Relaxed structures from a DFT study of these cases:
- Sn in place of one Ru atom in the top plane of the Ru(10-10) surface
- Sn in place of one Ru atom 0.7 Å below the Ru(10-10) surface
- Sn in place of one Ru atom 3.0 Å below the Ru(10-10) surface
- Sn in place of one Ru atom 4.6 Å below the Ru(10-10) surface

They can include metastable forms, forms that only their symmetry keeps from distorting, and reference structures, such as a clean host or a free molecule. Many lattices were held, and may come from another functional. Learned potentials proposed many of the starting structures, and made any amorphous part.

A slab (59 Ru and 1 Sn atoms), relaxed in rev-vdW-DF2 with the first 18 atoms held:
60
Lattice="8.127 0 0 0 8.5463 0 0 0 23.7" pbc="T T F"
Ru 1.355 1.068 5.5
Ru 4.064 1.068 5.5
Ru 6.772 1.068 5.5
Ru 1.355 5.341 5.5
Ru 4.064 5.341 5.5
Ru 6.772 5.341 5.5
Ru 0 3.205 6.282
Ru 2.709 3.205 6.282
Ru 5.418 3.205 6.282
Ru 0 7.478 6.282
Ru 2.709 7.478 6.282
Ru 5.418 7.478 6.282
Ru 0 1.068 7.846
Ru 2.709 1.068 7.846
Ru 5.418 1.068 7.846
Ru 0 5.341 7.846
Ru 2.709 5.341 7.846
Ru 5.418 5.341 7.846
Ru 1.355 3.205 8.598
Ru 4.063 3.205 8.595
Ru 6.773 3.205 8.595
Ru 1.355 7.478 8.6
Ru 4.063 7.478 8.594
Ru 6.773 7.478 8.594
Ru 1.354 1.062 10.183
Ru 4.064 1.071 10.178
Ru 6.772 1.071 10.178
Ru 1.354 5.348 10.183
Ru 4.064 5.339 10.178
Ru 6.772 5.339 10.178
Ru -0.001 3.205 10.956
Ru 2.71 3.205 10.956
Ru 5.418 3.205 10.954
Ru 2.717 7.478 10.962
Ru 5.419 7.478 10.961
Ru 8.12 7.478 10.963
Ru 2.715 1.064 12.542
Ru 5.42 1.071 12.543
Ru 8.124 1.064 12.542
Ru 2.714 5.346 12.541
Ru 5.419 5.339 12.542
Ru 8.124 5.346 12.542
Ru 1.356 3.205 13.292
Ru 4.059 3.205 13.302
Ru 6.78 3.205 13.302
Ru 1.356 7.478 13.316
Ru 4.071 7.478 13.276
Ru 6.768 7.478 13.277
Ru 4.076 1.089 14.848
Ru 6.762 1.089 14.848
Ru 4.076 5.322 14.847
Ru 6.762 5.322 14.848
Ru 1.356 1.08 14.863
Ru 1.355 5.33 14.863
Ru 0.018 3.206 15.55
Ru 2.695 3.206 15.55
Ru 5.42 3.205 15.543
Ru 0.087 7.479 15.58
Ru 2.625 7.479 15.579
Sn 5.419 7.478 16.005

A slab (59 Ru and 1 Sn atoms), relaxed in rev-vdW-DF2 with the first 18 atoms held:
60
Lattice="8.127 0 0 0 8.5463 0 0 0 23.7" pbc="T T F"
Ru 1.355 1.068 5.5
Ru 4.064 1.068 5.5
Ru 6.772 1.068 5.5
Ru 1.355 5.341 5.5
Ru 4.064 5.341 5.5
Ru 6.772 5.341 5.5
Ru 0 3.205 6.282
Ru 2.709 3.205 6.282
Ru 5.418 3.205 6.282
Ru 0 7.478 6.282
Ru 2.709 7.478 6.282
Ru 5.418 7.478 6.282
Ru 0 1.068 7.846
Ru 2.709 1.068 7.846
Ru 5.418 1.068 7.846
Ru 0 5.341 7.846
Ru 2.709 5.341 7.846
Ru 5.418 5.341 7.846
Ru 1.354 3.204 8.593
Ru 4.065 3.202 8.599
Ru 6.771 3.202 8.599
Ru 1.354 7.479 8.592
Ru 4.065 7.482 8.599
Ru 6.771 7.482 8.599
Ru 1.354 1.069 10.178
Ru 4.051 1.069 10.203
Ru 6.785 1.069 10.203
Ru 1.354 5.342 10.179
Ru 4.06 5.342 10.181
Ru 6.775 5.342 10.181
Ru 5.418 3.203 10.949
Ru 5.418 7.481 10.949
Ru 0.005 3.206 10.951
Ru 2.703 3.206 10.951
Ru 0.005 7.478 10.951
Ru 2.703 7.478 10.951
Ru 0.004 1.069 12.537
Ru 2.704 1.069 12.537
Ru 0.003 5.342 12.541
Ru 2.705 5.342 12.541
Ru 5.418 5.342 12.527
Ru 5.417 1.069 12.562
Ru 1.353 3.192 13.341
Ru 4.056 3.211 13.298
Ru 6.78 3.211 13.298
Ru 1.354 7.493 13.341
Ru 4.056 7.474 13.298
Ru 6.78 7.474 13.298
Ru 1.354 5.342 14.841
Ru 4.065 1.07 14.866
Ru 6.769 1.07 14.866
Ru 4.098 5.343 14.852
Ru 6.736 5.343 14.852
Ru 5.417 3.18 15.545
Ru 2.747 3.284 15.531
Ru 8.088 3.285 15.531
Ru 2.747 7.401 15.531
Ru 8.088 7.401 15.531
Ru 5.418 7.505 15.545
Sn 1.353 1.069 16.098

A slab (59 Ru and 1 Sn atoms), relaxed in rev-vdW-DF2 with the first 18 atoms held:
60
Lattice="8.127 0 0 0 8.5463 0 0 0 23.7" pbc="T T F"
Ru 1.355 1.068 5.5
Ru 4.064 1.068 5.5
Ru 6.772 1.068 5.5
Ru 1.355 5.341 5.5
Ru 4.064 5.341 5.5
Ru 6.772 5.341 5.5
Ru 0 3.205 6.282
Ru 2.709 3.205 6.282
Ru 5.418 3.205 6.282
Ru 0 7.478 6.282
Ru 2.709 7.478 6.282
Ru 5.418 7.478 6.282
Ru 0 1.068 7.846
Ru 2.709 1.068 7.846
Ru 5.418 1.068 7.846
Ru 0 5.341 7.846
Ru 2.709 5.341 7.846
Ru 5.418 5.341 7.846
Ru 1.36 3.206 8.593
Ru 4.063 3.207 8.602
Ru 6.767 3.206 8.593
Ru 1.36 7.477 8.593
Ru 4.063 7.476 8.602
Ru 6.767 7.477 8.594
Ru 1.391 1.068 10.148
Ru 6.736 1.068 10.148
Ru 4.063 1.068 10.201
Ru 1.372 5.341 10.177
Ru 4.063 5.341 10.194
Ru 6.755 5.341 10.177
Ru 0 3.266 10.924
Ru 0 7.417 10.924
Ru 2.706 3.211 10.971
Ru 5.42 3.211 10.971
Ru 2.706 7.472 10.971
Ru 5.421 7.472 10.971
Sn -0.001 1.068 12.532
Ru 2.715 5.341 12.548
Ru 5.411 5.341 12.548
Ru 2.766 1.068 12.566
Ru 5.36 1.068 12.566
Ru 0 5.341 12.556
Ru 4.063 3.213 13.332
Ru 4.063 7.47 13.332
Ru 1.376 3.259 13.36
Ru 6.749 3.259 13.36
Ru 1.376 7.424 13.36
Ru 6.75 7.424 13.359
Ru 4.063 1.068 14.886
Ru 1.367 5.341 14.906
Ru 4.063 5.341 14.894
Ru 6.759 5.341 14.905
Ru 1.364 1.068 14.972
Ru 6.764 1.068 14.971
Ru -0.001 3.236 15.581
Ru 2.704 3.204 15.592
Ru 5.421 3.204 15.591
Ru -0.001 7.447 15.581
Ru 2.704 7.478 15.591
Ru 5.421 7.478 15.591

A slab (59 Ru and 1 Sn atoms), relaxed in rev-vdW-DF2 with the first 18 atoms held:
60
Lattice="8.127 0 0 0 8.5463 0 0 0 23.7" pbc="T T F"
Ru 1.355 1.068 5.5
Ru 4.064 1.068 5.5
Ru 6.772 1.068 5.5
Ru 1.355 5.341 5.5
Ru 4.064 5.341 5.5
Ru 6.772 5.341 5.5
Ru 0 3.205 6.282
Ru 2.709 3.205 6.282
Ru 5.418 3.205 6.282
Ru 0 7.478 6.282
Ru 2.709 7.478 6.282
Ru 5.418 7.478 6.282
Ru 0 1.068 7.846
Ru 2.709 1.068 7.846
Ru 5.418 1.068 7.846
Ru 0 5.341 7.846
Ru 2.709 5.341 7.846
Ru 5.418 5.341 7.846
Ru 1.367 7.478 8.543
Ru 6.759 7.478 8.543
Ru 1.355 3.205 8.575
Ru 4.063 3.205 8.605
Ru 6.772 3.205 8.575
Ru 4.064 7.478 8.616
Ru 1.379 1.133 10.176
Ru 4.063 1.079 10.205
Ru 6.746 1.133 10.177
Ru 1.379 5.277 10.176
Ru 4.063 5.331 10.204
Ru 6.746 5.277 10.177
Ru 2.718 3.205 10.991
Ru 5.407 3.205 10.991
Ru 8.126 3.205 10.979
Ru 2.769 7.478 10.972
Ru 5.356 7.478 10.972
Sn 8.126 7.478 10.973
Ru 2.7 1.077 12.571
Ru 5.422 1.076 12.571
Ru 8.125 1.127 12.611
Ru 2.7 5.333 12.57
Ru 5.422 5.334 12.571
Ru 8.125 5.283 12.611
Ru 4.061 3.205 13.337
Ru 4.061 7.478 13.333
Ru 1.374 3.205 13.363
Ru 6.749 3.205 13.362
Ru 1.384 7.478 13.396
Ru 6.737 7.478 13.396
Ru 1.356 1.076 14.911
Ru 4.061 1.077 14.903
Ru 6.766 1.076 14.91
Ru 1.356 5.334 14.911
Ru 4.061 5.332 14.903
Ru 6.766 5.334 14.91
Ru 2.713 3.205 15.599
Ru 5.409 3.205 15.598
Ru 8.124 3.205 15.595
Ru 2.706 7.478 15.58
Ru 5.415 7.478 15.579
Ru 8.124 7.478 15.596
